Relaxed point defects in HfGeSe3 (Pnma)

Each is one defect in a periodic cell, named by the atoms that it adds and removes. Nearby atoms may have rearranged, and its site needn't be the most stable one. Unless it was free, the lattice is the bulk crystal's, which may come from another functional.

One Se vacancy (Ge12Hf12Se35, charge +2), loosely relaxed in r2SCAN+rVV10:
59
Lattice="9.7142 0 0 0 11.2331 0 0 0 14.2918" pbc="T T T"
Se 6.558 0.936 0.193
Se 6.553 4.69 0.21
Se 6.552 8.409 0.215
Hf 1.646 0.937 0.745
Hf 1.555 4.676 0.691
Hf 1.556 8.425 0.688
Se 9.607 2.763 1.558
Se 9.607 6.548 1.606
Se 9.612 10.333 1.563
Ge 4.268 2.848 2.136
Ge 4.268 10.257 2.136
Ge 4.218 6.549 2.167
Se 2.797 0.937 3.049
Se 2.71 4.677 3.05
Se 2.714 8.427 3.045
Se 7.41 4.65 3.943
Se 7.411 8.452 3.943
Se 7.319 0.934 3.979
Ge 8.932 2.755 4.748
Ge 8.932 10.343 4.748
Ge 8.944 6.549 4.783
Se 4.655 6.545 5.537
Se 4.583 2.808 5.621
Se 4.586 10.297 5.624
Hf 6.387 4.687 6.332
Hf 6.381 8.406 6.332
Hf 6.336 0.94 6.434
Se 1.692 4.593 7.008
Se 1.697 8.499 7.005
Se 8.043 2.806 7.225
Se 8.038 6.547 7.237
Se 8.029 10.293 7.22
Hf 3.261 6.545 7.814
Hf 3.569 3.038 8.014
Hf 3.565 10.064 8.015
Se 4.948 0.934 8.772
Se 5.126 4.799 8.792
Se 5.119 8.302 8.792
Ge 0.638 4.678 9.399
Ge 0.631 8.427 9.388
Ge 0.34 0.942 10.114
Se 2.127 2.765 10.203
Se 2.178 6.555 10.211
Se 2.117 10.337 10.2
Se 7.048 2.804 11.219
Se 7.064 6.55 11.246
Se 7.045 10.29 11.229
Ge 5.53 0.932 12.121
Ge 5.543 4.69 12.133
Ge 5.539 8.411 12.141
Se 0.181 0.933 12.691
Se 0.168 4.676 12.681
Se 0.165 8.432 12.682
Hf 8.177 2.846 13.587
Hf 8.249 6.549 13.597
Hf 8.175 10.252 13.598
Se 3.242 2.815 14.071
Se 3.213 6.549 14.077
Se 3.241 10.285 14.071

One Se vacancy (Ge12Hf12Se35, charge +1, atomic moments summing to 0.6 μB), loosely relaxed in r2SCAN+rVV10:
59
Lattice="9.7142 0 0 0 11.2331 0 0 0 14.2918" pbc="T T T"
Se 6.562 0.935 0.169
Se 6.557 4.688 0.195
Se 6.555 8.41 0.2
Hf 1.642 0.936 0.734
Hf 1.557 4.678 0.692
Hf 1.557 8.423 0.69
Se 9.613 2.764 1.563
Se 9.61 6.548 1.614
Se 9.616 10.332 1.566
Ge 4.27 2.846 2.154
Ge 4.216 6.548 2.19
Ge 4.271 10.256 2.154
Se 2.792 0.935 3.046
Se 2.707 4.673 3.057
Se 2.711 8.429 3.052
Se 7.326 0.932 4.013
Se 7.452 4.647 3.986
Se 7.452 8.457 3.989
Ge 8.936 2.74 4.824
Ge 8.939 10.359 4.825
Ge 8.976 6.553 4.853
Se 4.66 6.542 5.521
Se 4.589 2.825 5.612
Se 4.59 10.281 5.615
Hf 6.375 4.699 6.362
Hf 6.364 8.394 6.364
Hf 6.287 0.939 6.467
Se 1.644 4.62 6.957
Se 1.646 8.477 6.951
Se 8.02 2.797 7.26
Se 8.044 6.55 7.268
Se 8.003 10.3 7.254
Hf 3.299 6.547 7.838
Hf 3.52 3.104 7.984
Hf 3.515 9.995 7.983
Se 4.852 0.933 8.733
Se 5.142 4.796 8.801
Se 5.137 8.307 8.804
Ge 0.618 4.689 9.317
Ge 0.608 8.42 9.303
Ge 0.383 0.946 10.069
Se 2.114 2.8 10.198
Se 2.135 6.558 10.195
Se 2.1 10.307 10.191
Se 7.075 2.799 11.207
Se 7.103 6.549 11.238
Se 7.071 10.293 11.215
Ge 5.544 0.932 12.075
Ge 5.569 4.691 12.094
Ge 5.566 8.408 12.099
Se 0.189 0.933 12.677
Se 0.178 4.678 12.689
Se 0.176 8.429 12.689
Hf 8.193 2.844 13.587
Hf 8.261 6.548 13.605
Hf 8.19 10.251 13.596
Se 3.249 2.817 14.08
Se 3.223 6.549 14.087
Se 3.248 10.283 14.079

One Hf vacancy (Ge12Hf11Se36, charge -4), loosely relaxed in r2SCAN+rVV10:
59
Lattice="9.7142 0 0 0 11.2331 0 0 0 14.2918" pbc="T T T"
Se 6.513 8.435 0.341
Se 6.48 0.942 0.368
Se 6.511 4.686 0.358
Hf 1.519 4.564 0.718
Hf 1.528 8.558 0.712
Se 9.541 2.745 1.575
Se 9.564 6.556 1.612
Se 9.529 10.35 1.578
Ge 4.097 2.734 2.226
Ge 4.099 10.396 2.204
Ge 4.089 6.56 2.251
Se 2.598 4.664 3.117
Se 2.608 8.472 3.108
Se 2.677 0.945 3.159
Se 7.479 0.939 3.987
Se 7.44 4.697 3.987
Se 7.429 8.411 3.979
Ge 9.202 2.821 4.099
Ge 9.191 10.279 4.105
Ge 9.076 6.555 4.457
Se 4.86 2.791 5.569
Se 4.844 6.547 5.557
Se 4.862 10.316 5.572
Hf 6.574 0.946 6.541
Hf 6.544 4.653 6.517
Hf 6.538 8.461 6.513
Se 1.81 0.936 6.915
Se 1.802 4.674 6.924
Se 1.803 8.431 6.928
Se 8.22 6.555 7.212
Se 8.181 2.816 7.326
Se 8.176 10.292 7.316
Hf 3.479 2.8 7.812
Hf 3.481 6.55 7.807
Hf 3.478 10.308 7.814
Se 5.095 0.94 8.777
Se 5.096 4.688 8.765
Se 5.095 8.42 8.76
Ge 0.751 0.934 9.292
Ge 0.755 4.674 9.276
Ge 0.746 8.432 9.276
Se 2.26 2.81 10.185
Se 2.25 6.556 10.176
Se 2.258 10.29 10.186
Se 6.666 2.855 11.441
Se 6.798 6.544 11.423
Se 6.674 10.249 11.431
Ge 5.245 0.93 12.455
Ge 5.22 4.69 12.491
Ge 5.236 8.398 12.459
Se 9.64 0.948 12.569
Se 0.061 4.669 12.732
Se 0.056 8.451 12.73
Hf 8.147 2.754 13.609
Hf 8.151 10.37 13.606
Hf 8.105 6.559 13.657
Se 3.207 2.889 14.115
Se 3.196 10.24 14.1
Se 3.106 6.554 14.17

One Hf vacancy (Ge12Hf11Se36, charge -3, atomic moments summing to 0.7 μB), loosely relaxed in r2SCAN+rVV10:
59
Lattice="9.7142 0 0 0 11.2331 0 0 0 14.2918" pbc="T T T"
Se 6.503 0.935 0.392
Se 6.542 4.682 0.4
Se 6.549 8.425 0.399
Hf 1.501 4.598 0.689
Hf 1.504 8.531 0.696
Se 9.598 2.749 1.604
Se 9.603 6.55 1.639
Se 9.58 10.346 1.611
Ge 4.078 2.736 2.083
Ge 4.085 10.353 2.061
Ge 4.136 6.552 2.162
Se 2.703 0.933 3.027
Se 2.674 4.657 3.064
Se 2.666 8.464 3.064
Se 7.465 0.944 3.99
Se 7.458 4.707 4.012
Se 7.458 8.413 4.009
Ge 9.178 2.824 4.174
Ge 9.173 10.295 4.19
Ge 9.065 6.558 4.658
Se 4.845 2.792 5.572
Se 4.841 6.555 5.557
Se 4.843 10.321 5.571
Hf 6.507 4.65 6.524
Hf 6.504 8.479 6.521
Hf 6.548 0.948 6.55
Se 1.785 0.94 6.917
Se 1.781 4.679 6.914
Se 1.78 8.436 6.916
Se 8.167 2.822 7.309
Se 8.191 6.562 7.25
Se 8.169 10.297 7.303
Hf 3.451 2.803 7.817
Hf 3.454 6.555 7.807
Hf 3.451 10.31 7.819
Se 5.086 0.943 8.783
Se 5.087 4.695 8.769
Se 5.087 8.423 8.767
Ge 0.711 0.938 9.29
Ge 0.723 4.677 9.261
Ge 0.72 8.433 9.263
Se 2.223 2.815 10.175
Se 2.219 6.555 10.166
Se 2.222 10.294 10.175
Se 6.698 2.859 11.463
Se 6.768 6.543 11.47
Se 6.705 10.247 11.451
Ge 5.297 0.938 12.451
Ge 5.236 4.673 12.544
Ge 5.263 8.43 12.526
Se 9.651 0.938 12.584
Se 0.071 4.667 12.708
Se 0.067 8.438 12.708
Hf 8.182 10.349 13.643
Hf 8.177 2.746 13.65
Hf 8.141 6.548 13.677
Se 3.183 2.886 14.036
Se 3.171 10.235 14.019
Se 3.109 6.559 14.096

One Ge vacancy (Ge11Hf12Se36, charge -2), relaxed in r2SCAN+rVV10:
59
Lattice="9.7142 0 0 0 11.2331 0 0 0 14.2918" pbc="T T T"
Se 6.512 0.935 0.137
Se 6.519 4.672 0.14
Se 6.519 8.438 0.137
Hf 1.485 0.939 0.655
Hf 1.495 4.682 0.676
Hf 1.496 8.432 0.677
Se 9.556 2.809 1.598
Se 9.552 6.552 1.588
Se 9.553 10.293 1.595
Ge 4.166 2.807 2.248
Ge 4.165 10.3 2.249
Ge 4.163 6.552 2.257
Se 2.626 0.939 3.05
Se 2.628 4.68 3.073
Se 2.629 8.429 3.074
Se 7.614 0.935 4.112
Se 7.57 4.68 4.081
Se 7.576 8.419 4.083
Ge 9.093 2.814 5.038
Ge 9.077 6.546 4.97
Ge 9.094 10.286 5.033
Se 4.711 2.808 5.527
Se 4.706 6.552 5.527
Se 4.709 10.283 5.522
Hf 6.317 0.924 6.444
Hf 6.362 4.658 6.442
Hf 6.366 8.437 6.447
Se 1.73 0.933 6.793
Se 1.664 4.695 6.977
Se 1.658 8.401 6.97
Se 8.043 6.549 7.312
Se 8.03 2.793 7.356
Se 8.037 10.306 7.357
Hf 3.2 2.744 7.881
Hf 3.371 6.547 7.875
Hf 3.195 10.344 7.876
Se 4.995 0.93 8.737
Se 5.005 4.656 8.715
Se 5.01 8.45 8.716
Ge 0.766 4.611 9.418
Ge 0.764 8.478 9.411
Se 2.212 2.817 10.225
Se 2.268 6.547 10.235
Se 2.204 10.278 10.217
Se 7.064 2.809 11.198
Se 7.065 6.55 11.189
Se 7.074 10.295 11.192
Ge 5.522 0.933 11.989
Ge 5.515 4.678 12.005
Ge 5.521 8.431 11.996
Se 0.153 0.939 12.643
Se 0.147 4.686 12.677
Se 0.148 8.425 12.678
Hf 8.216 2.789 13.58
Hf 8.188 6.551 13.58
Hf 8.215 10.311 13.577
Se 3.18 2.811 14.115
Se 3.185 6.554 14.126
Se 3.181 10.297 14.115

One Ge vacancy (Ge11Hf12Se36, charge -1, atomic moments summing to 0.7 μB), loosely relaxed in r2SCAN+rVV10:
59
Lattice="9.7142 0 0 0 11.2331 0 0 0 14.2918" pbc="T T T"
Se 6.512 0.935 0.145
Se 6.519 4.672 0.147
Se 6.519 8.434 0.147
Hf 1.475 0.934 0.649
Hf 1.483 4.681 0.67
Hf 1.481 8.429 0.673
Se 9.544 2.808 1.594
Se 9.538 6.553 1.587
Se 9.54 10.293 1.595
Ge 4.158 2.806 2.201
Ge 4.16 6.552 2.209
Ge 4.157 10.303 2.201
Se 2.63 0.939 3.035
Se 2.635 4.681 3.056
Se 2.637 8.428 3.057
Se 7.614 4.677 4.128
Se 7.625 8.425 4.128
Se 7.645 0.935 4.151
Ge 9.097 2.801 5.107
Ge 9.087 6.542 5.055
Ge 9.102 10.29 5.112
Se 4.721 2.811 5.526
Se 4.733 6.556 5.505
Se 4.74 10.293 5.503
Hf 6.326 0.936 6.466
Hf 6.363 4.659 6.465
Hf 6.372 8.443 6.465
Se 1.703 0.919 6.814
Se 1.671 4.687 6.926
Se 1.674 8.409 6.935
Se 8.023 2.799 7.414
Se 8.027 6.555 7.375
Se 8.025 10.313 7.418
Hf 3.378 6.538 7.82
Hf 3.242 10.346 7.817
Hf 3.208 2.748 7.87
Se 4.98 0.938 8.749
Se 4.984 4.666 8.726
Se 4.991 8.438 8.72
Ge 0.757 4.619 9.356
Ge 0.817 8.499 9.38
Se 2.172 2.821 10.19
Se 2.243 6.537 10.189
Se 2.269 10.26 10.192
Se 7.042 2.809 11.2
Se 7.044 6.549 11.195
Se 7.047 10.29 11.198
Ge 5.513 0.932 12.024
Ge 5.507 4.676 12.039
Ge 5.51 8.426 12.033
Se 0.148 0.936 12.628
Se 0.143 4.685 12.661
Se 0.145 8.423 12.661
Hf 8.212 2.791 13.57
Hf 8.188 6.551 13.573
Hf 8.211 10.309 13.571
Se 3.164 2.809 14.093
Se 3.167 6.555 14.102
Se 3.167 10.294 14.092

One interstitial Se atom (Ge12Hf12Se37, charge -2), relaxed in r2SCAN+rVV10:
61
Lattice="9.7142 0 0 0 11.2331 0 0 0 14.2918" pbc="T T T"
Hf 1.382 0.969 0.728
Hf 1.379 4.686 0.66
Hf 1.423 8.421 0.706
Se 9.374 2.875 1.513
Se 9.402 6.522 1.514
Se 9.605 10.292 1.757
Ge 4.074 6.542 2.138
Se 6.484 10.194 2.13
Ge 4.013 2.783 2.209
Ge 4.038 10.335 2.46
Se 2.566 4.695 3.038
Se 2.497 8.229 3.111
Se 2.34 1.183 3.161
Se 7.797 1.004 4.172
Se 7.743 4.693 4.189
Se 7.841 8.353 4.2
Ge 9.255 10.314 5.053
Ge 9.243 2.85 5.172
Ge 9.255 6.504 5.233
Se 4.815 2.814 5.522
Se 4.821 6.555 5.519
Se 4.859 10.299 5.481
Hf 6.508 0.953 6.432
Hf 6.516 8.42 6.43
Hf 6.474 4.685 6.458
Se 1.728 0.938 7.001
Se 1.747 4.674 7.005
Se 1.731 8.426 6.995
Se 8.119 10.306 7.394
Se 8.101 2.831 7.468
Se 8.09 6.533 7.494
Hf 3.434 2.797 7.813
Hf 3.432 6.549 7.802
Hf 3.462 10.293 7.769
Se 5.089 0.925 8.703
Se 5.056 4.681 8.731
Se 5.081 8.431 8.699
Ge 0.788 0.919 9.466
Ge 0.768 4.686 9.491
Ge 0.781 8.451 9.46
Se 2.328 2.797 10.245
Se 2.32 6.571 10.236
Se 2.365 10.294 10.22
Se 7.161 2.826 10.987
Se 7.191 6.505 10.975
Se 7.032 10.29 11.352
Ge 5.497 1.028 11.739
Ge 5.509 8.307 11.685
Ge 5.613 4.682 11.816
Se 0.148 4.67 12.573
Se 9.678 0.77 12.791
Se 9.686 8.592 12.788
Hf 8.173 6.557 13.45
Hf 8.151 2.782 13.456
Se 3.053 2.812 14.099
Se 3.058 6.552 14.062
Se 6.212 8.136 14.119
Hf 7.778 10.276 14.087
Se 6.221 1.19 14.176
Se 6.459 4.682 14.26
Se 3.143 10.326 14.284

One interstitial Se atom (Ge12Hf12Se37, charge -1, atomic moments summing to 0.7 μB), loosely relaxed in r2SCAN+rVV10:
61
Lattice="9.7142 0 0 0 11.2331 0 0 0 14.2918" pbc="T T T"
Se 6.436 4.679 0.043
Hf 1.356 0.959 0.635
Hf 1.355 8.397 0.639
Hf 1.383 4.673 0.681
Se 9.421 2.813 1.556
Se 9.425 6.527 1.552
Se 9.575 10.295 1.734
Ge 4.135 6.525 2.049
Ge 4.148 2.812 2.052
Ge 4.039 10.29 2.056
Se 6.443 10.313 2.216
Se 2.654 0.977 2.993
Se 2.636 4.669 3.015
Se 2.651 8.364 2.996
Se 7.762 4.686 4.226
Se 7.865 1.008 4.254
Se 7.865 8.371 4.255
Ge 9.269 2.87 5.25
Ge 9.284 10.306 5.185
Ge 9.263 6.506 5.26
Se 4.838 2.807 5.548
Se 4.835 6.559 5.549
Se 4.88 10.297 5.537
Hf 6.521 0.954 6.475
Hf 6.477 4.689 6.49
Hf 6.523 8.418 6.475
Se 1.746 0.941 6.991
Se 1.752 4.685 7.006
Se 1.737 8.425 6.985
Se 8.102 2.839 7.519
Se 8.101 6.53 7.528
Se 8.114 10.299 7.478
Hf 3.434 2.808 7.833
Hf 3.431 6.559 7.832
Hf 3.449 10.29 7.802
Se 5.076 0.928 8.733
Se 5.082 8.436 8.737
Se 5.054 4.689 8.759
Ge 0.759 0.924 9.436
Ge 0.762 8.443 9.432
Ge 0.756 4.686 9.453
Se 2.295 2.795 10.243
Se 2.293 6.569 10.244
Se 2.321 10.3 10.226
Se 7.139 2.842 11.031
Se 7.138 6.509 11.033
Se 6.976 10.294 11.381
Ge 5.451 1.049 11.723
Ge 5.454 8.314 11.733
Ge 5.575 4.677 11.861
Se 0.111 4.678 12.613
Se 9.631 0.774 12.759
Se 9.62 8.587 12.766
Hf 8.127 2.799 13.491
Hf 8.134 6.544 13.493
Se 3.03 2.814 14.031
Se 3.026 6.534 14.027
Se 3.068 10.29 14.042
Hf 7.731 10.287 14.079
Se 6.186 1.2 14.174
Se 6.186 8.151 14.187

One interstitial Hf atom (Ge12Hf13Se36, charge +4), loosely relaxed in r2SCAN+rVV10:
61
Lattice="9.7142 0 0 0 11.2331 0 0 0 14.2918" pbc="T T T"
Se 6.655 0.877 0.25
Se 6.658 8.487 0.249
Se 6.662 4.684 0.27
Hf 1.651 1.038 0.669
Hf 1.646 8.328 0.68
Hf 1.621 4.683 0.766
Se 9.669 2.789 1.645
Se 9.668 6.568 1.649
Se 9.638 10.297 1.609
Hf 7.111 10.302 2.217
Ge 4.283 6.536 2.342
Ge 4.17 10.298 2.261
Ge 4.281 2.826 2.36
Se 2.747 0.895 3.102
Se 2.752 8.467 3.105
Se 2.718 4.684 3.153
Se 7.498 0.883 4.073
Se 7.571 4.683 4.09
Se 7.499 8.484 4.069
Ge 9.108 2.876 4.961
Ge 9.112 6.481 4.972
Ge 9.134 10.297 5.137
Se 4.696 2.795 5.534
Se 4.696 6.566 5.532
Se 4.661 10.298 5.574
Hf 6.341 4.686 6.466
Hf 6.224 0.931 6.583
Hf 6.221 8.437 6.577
Se 1.596 4.683 6.832
Se 1.61 0.933 6.876
Se 1.609 8.433 6.879
Se 8.02 2.786 7.286
Se 8.02 6.577 7.291
Se 7.97 10.296 7.381
Hf 3.25 2.828 7.809
Hf 3.252 6.528 7.809
Hf 3.2 10.295 7.843
Se 4.921 4.684 8.732
Se 4.912 0.953 8.81
Se 4.915 8.417 8.807
Ge 0.553 0.943 9.23
Ge 0.547 4.682 9.215
Ge 0.551 8.42 9.234
Se 2.059 2.819 10.128
Se 2.059 6.541 10.128
Se 2.061 10.297 10.166
Se 7.057 10.292 11.18
Se 7.07 2.778 11.309
Se 7.071 6.584 11.308
Ge 5.519 0.914 12.071
Ge 5.511 8.446 12.071
Ge 5.582 4.683 12.199
Se 0.285 0.975 12.682
Se 0.246 4.68 12.723
Se 0.291 8.388 12.68
Hf 8.409 10.292 13.39
Hf 8.321 2.857 13.625
Hf 8.325 6.502 13.624
Se 3.333 2.84 14.174
Se 3.321 6.525 14.164
Se 3.284 10.295 14.188

One interstitial Hf atom (Ge12Hf13Se36, charge +3, atomic moments summing to 0.7 μB), loosely relaxed in r2SCAN+rVV10:
61
Lattice="9.7142 0 0 0 11.2331 0 0 0 14.2918" pbc="T T T"
Se 6.603 0.947 0.257
Se 6.661 4.683 0.252
Se 6.606 8.415 0.259
Hf 1.629 1.027 0.653
Hf 1.625 8.342 0.658
Hf 1.612 4.683 0.756
Se 9.659 2.792 1.65
Se 9.662 6.567 1.652
Se 9.677 10.3 1.671
Hf 7.07 10.299 2.093
Ge 4.288 2.837 2.333
Ge 4.286 6.532 2.325
Ge 4.172 10.301 2.26
Se 2.763 0.911 3.09
Se 2.719 4.683 3.144
Se 2.765 8.459 3.09
Se 7.481 0.862 4.091
Se 7.509 4.683 4.059
Se 7.485 8.501 4.088
Ge 9.065 2.853 4.864
Ge 9.069 6.504 4.87
Ge 9.104 10.296 5.135
Se 4.692 2.793 5.553
Se 4.694 6.566 5.55
Se 4.671 10.298 5.582
Hf 6.345 4.685 6.474
Hf 6.248 0.935 6.581
Hf 6.248 8.435 6.576
Se 1.625 0.936 6.899
Se 1.62 4.681 6.863
Se 1.623 8.427 6.9
Se 8.04 2.789 7.258
Se 8.041 6.574 7.26
Se 7.981 10.297 7.409
Hf 3.264 2.828 7.834
Hf 3.266 6.527 7.833
Hf 3.22 10.293 7.854
Se 4.925 0.943 8.819
Se 4.945 4.683 8.752
Se 4.928 8.421 8.817
Ge 0.565 4.68 9.229
Ge 0.562 0.945 9.251
Ge 0.557 8.414 9.251
Se 2.073 2.818 10.154
Se 2.072 6.542 10.151
Se 2.059 10.293 10.177
Se 7.1 10.293 11.231
Se 7.085 2.782 11.29
Se 7.086 6.583 11.293
Ge 5.544 0.896 12.039
Ge 5.538 8.465 12.04
Ge 5.59 4.682 12.184
Se 0.266 0.948 12.691
Se 0.247 4.679 12.72
Se 0.267 8.417 12.687
Hf 8.323 2.842 13.616
Hf 8.328 6.517 13.616
Hf 8.371 10.293 13.567
Se 3.317 2.84 14.158
Se 3.308 6.528 14.155
Se 3.275 10.299 14.173

One interstitial Ge atom (Ge13Hf12Se36, charge +4), loosely relaxed in r2SCAN+rVV10:
61
Lattice="9.7142 0 0 0 11.2331 0 0 0 14.2918" pbc="T T T"
Se 6.523 4.685 0.125
Hf 1.442 1.004 0.672
Hf 1.442 8.389 0.661
Hf 1.577 4.688 0.784
Ge 5.112 10.292 0.984
Se 9.532 10.308 1.532
Se 9.54 2.796 1.626
Se 9.541 6.579 1.613
Ge 4.172 2.867 2.454
Ge 4.171 6.513 2.476
Se 2.531 0.978 3.21
Se 2.56 4.69 3.228
Se 2.522 8.409 3.205
Ge 3.957 10.306 3.282
Se 7.569 0.936 4.043
Se 7.573 8.423 4.041
Se 7.532 4.679 4.051
Ge 9.082 2.831 4.897
Ge 9.082 6.518 4.908
Ge 9.1 10.295 4.939
Se 4.735 2.792 5.539
Se 4.732 6.564 5.535
Se 4.764 10.292 5.56
Hf 6.518 1.026 6.421
Hf 6.367 4.684 6.422
Hf 6.52 8.337 6.412
Se 1.665 0.956 6.925
Se 1.688 4.679 6.939
Se 1.663 8.395 6.927
Se 8.106 2.847 7.317
Se 8.103 6.514 7.321
Se 8.072 10.293 7.302
Hf 3.336 2.827 7.853
Hf 3.34 6.528 7.857
Hf 3.172 10.292 7.93
Se 5.008 0.878 8.668
Se 5.009 8.48 8.66
Se 5.035 4.679 8.751
Ge 0.614 0.989 9.276
Ge 0.704 4.676 9.324
Ge 0.616 8.364 9.278
Se 2.201 2.787 10.21
Se 2.203 6.562 10.212
Se 2.073 10.291 10.221
Se 7.269 10.3 10.998
Se 7.156 2.797 11.179
Se 7.154 6.564 11.17
Ge 5.541 0.866 11.493
Ge 5.546 8.502 11.496
Ge 5.573 4.686 11.928
Se 0.187 0.993 12.665
Se 0.191 4.674 12.712
Se 0.176 8.38 12.656
Hf 8.302 10.295 13.471
Hf 8.235 2.887 13.59
Hf 8.249 6.46 13.581
Se 3.131 10.312 13.925
Se 6.411 0.86 14.285
Se 3.225 2.822 14.253
Se 3.226 6.562 14.267
Se 6.412 8.497 14.269

One interstitial Ge atom (Ge13Hf12Se36, charge +2), loosely relaxed in r2SCAN+rVV10:
61
Lattice="9.7142 0 0 0 11.2331 0 0 0 14.2918" pbc="T T T"
Se 6.54 0.928 0.131
Se 6.543 8.436 0.134
Se 6.545 4.684 0.188
Hf 1.519 0.993 0.678
Hf 1.529 4.684 0.722
Hf 1.523 8.369 0.673
Se 9.568 2.81 1.618
Se 9.569 6.552 1.625
Se 9.578 10.293 1.603
Ge 4.027 10.299 2.238
Ge 4.209 2.815 2.251
Ge 4.2 6.554 2.251
Ge 6.884 10.299 2.315
Se 2.64 0.951 3.097
Se 2.676 4.683 3.1
Se 2.633 8.421 3.097
Se 7.621 4.679 4.11
Se 7.621 0.947 4.157
Se 7.623 8.425 4.154
Ge 9.17 2.885 5.027
Ge 9.171 6.477 5.013
Ge 9.162 10.299 5.115
Se 4.751 2.799 5.558
Se 4.747 6.562 5.554
Se 4.745 10.295 5.563
Hf 6.358 0.935 6.547
Hf 6.405 4.686 6.472
Hf 6.354 8.429 6.544
Se 1.672 4.683 6.942
Se 1.673 0.942 6.954
Se 1.669 8.422 6.951
Se 8.085 6.557 7.345
Se 8.076 2.808 7.356
Se 8.055 10.295 7.417
Hf 3.339 2.821 7.844
Hf 3.339 6.539 7.841
Hf 3.302 10.294 7.849
Se 5.012 4.685 8.749
Se 4.995 0.935 8.783
Se 4.999 8.428 8.782
Ge 0.666 0.944 9.347
Ge 0.667 4.68 9.345
Ge 0.667 8.415 9.347
Se 2.193 2.813 10.213
Se 2.192 6.544 10.211
Se 2.186 10.295 10.215
Se 7.058 2.803 11.223
Se 7.064 6.558 11.225
Se 7.079 10.296 11.154
Ge 5.512 0.92 11.971
Ge 5.517 8.442 11.974
Ge 5.532 4.685 12.085
Se 0.189 0.957 12.672
Se 0.186 4.683 12.684
Se 0.189 8.412 12.671
Hf 8.263 10.291 13.487
Hf 8.233 2.833 13.587
Hf 8.237 6.515 13.593
Se 3.216 2.822 14.135
Se 3.217 6.543 14.13
Se 3.182 10.297 14.142

One interstitial Ge atom (Ge13Hf12Se36, charge +1, atomic moments summing to 0.7 μB), loosely relaxed in r2SCAN+rVV10:
61
Lattice="9.7142 0 0 0 11.2331 0 0 0 14.2918" pbc="T T T"
Se 6.456 1.023 0.169
Se 6.556 4.681 0.207
Se 6.457 8.333 0.159
Hf 1.518 0.99 0.638
Hf 1.51 8.381 0.642
Hf 1.518 4.683 0.709
Se 9.578 2.804 1.627
Se 9.576 6.547 1.627
Se 9.694 10.3 1.685
Ge 4.032 10.292 2.128
Ge 6.814 10.307 2.092
Ge 4.225 2.834 2.204
Ge 4.215 6.536 2.219
Se 2.691 0.955 3.049
Se 2.679 4.679 3.086
Se 2.672 8.411 3.056
Se 7.629 0.951 4.132
Se 7.601 4.683 4.114
Se 7.636 8.422 4.134
Ge 9.148 2.871 5.01
Ge 9.151 6.495 5.008
Ge 9.151 10.301 5.084
Se 4.744 2.801 5.56
Se 4.748 6.558 5.56
Se 4.751 10.297 5.553
Hf 6.381 0.943 6.512
Hf 6.405 4.681 6.48
Hf 6.38 8.43 6.51
Se 1.687 0.942 6.964
Se 1.693 4.682 6.965
Se 1.688 8.422 6.962
Se 8.08 2.81 7.367
Se 8.083 6.552 7.358
Se 8.061 10.3 7.406
Hf 3.334 10.295 7.842
Hf 3.356 2.813 7.856
Hf 3.355 6.544 7.853
Se 5.023 0.932 8.771
Se 5.021 4.683 8.76
Se 5.024 8.432 8.769
Ge 0.687 0.941 9.369
Ge 0.688 4.68 9.366
Ge 0.686 8.42 9.367
Se 2.211 2.809 10.231
Se 2.208 6.551 10.229
Se 2.211 10.295 10.219
Se 7.049 2.802 11.237
Se 7.059 6.557 11.231
Se 7.043 10.298 11.3
Ge 5.475 0.937 11.999
Ge 5.483 8.419 11.986
Ge 5.54 4.682 12.129
Se 0.13 0.901 12.688
Se 0.175 4.679 12.685
Se 0.13 8.465 12.686
Hf 8.231 2.823 13.596
Hf 8.235 6.541 13.598
Hf 8.2 10.294 13.732
Se 3.218 2.833 14.106
Se 3.213 6.533 14.118
Se 3.178 10.294 14.059

Se in place of one Ge atom (Ge11Hf12Se37, charge +2), loosely relaxed in r2SCAN+rVV10:
60
Lattice="9.7142 0 0 0 11.2331 0 0 0 14.2918" pbc="T T T"
Se 6.586 0.931 0.124
Se 6.557 4.692 0.142
Se 6.545 8.41 0.139
Hf 1.674 0.929 0.733
Hf 1.56 4.676 0.67
Hf 1.563 8.419 0.665
Se 9.621 2.753 1.507
Se 9.618 10.336 1.512
Se 9.604 6.551 1.572
Ge 4.298 2.853 2.097
Ge 4.233 6.549 2.11
Ge 4.302 10.25 2.089
Se 2.837 0.934 3.02
Se 2.734 4.676 3.016
Se 2.74 8.427 3.008
Se 7.494 0.938 4.094
Se 7.512 4.681 4.147
Se 7.5 8.428 4.141
Ge 9.012 2.793 5.036
Ge 9.004 10.311 5.025
Ge 9.001 6.558 5.069
Se 4.646 2.809 5.503
Se 4.648 10.296 5.505
Se 4.646 6.548 5.555
Hf 6.347 0.941 6.449
Hf 6.306 4.69 6.475
Hf 6.305 8.42 6.473
Se 1.562 4.652 6.989
Se 1.565 8.459 6.994
Se 1.486 0.938 7.292
Se 7.956 2.808 7.392
Se 7.928 6.552 7.44
Se 7.954 10.295 7.385
Hf 3.347 2.796 7.729
Hf 3.35 10.314 7.732
Hf 3.222 6.552 7.795
Se 4.96 0.94 8.736
Se 4.86 4.669 8.799
Se 4.86 8.439 8.795
Ge 0.534 4.681 9.381
Ge 0.532 8.425 9.384
Se 0.816 0.929 9.99
Se 2.072 6.552 10.193
Se 2.263 2.832 10.288
Se 2.263 10.267 10.294
Se 7.082 2.798 11.158
Se 7.081 6.545 11.171
Se 7.086 10.3 11.158
Ge 5.562 0.932 12.045
Ge 5.563 4.683 12.03
Ge 5.568 8.417 12.015
Se 0.213 0.93 12.644
Se 0.177 4.685 12.647
Se 0.183 8.422 12.643
Hf 8.189 2.86 13.543
Hf 8.189 10.23 13.549
Hf 8.253 6.554 13.564
Se 3.255 2.816 14.045
Se 3.217 6.548 14.033
Se 3.257 10.28 14.037
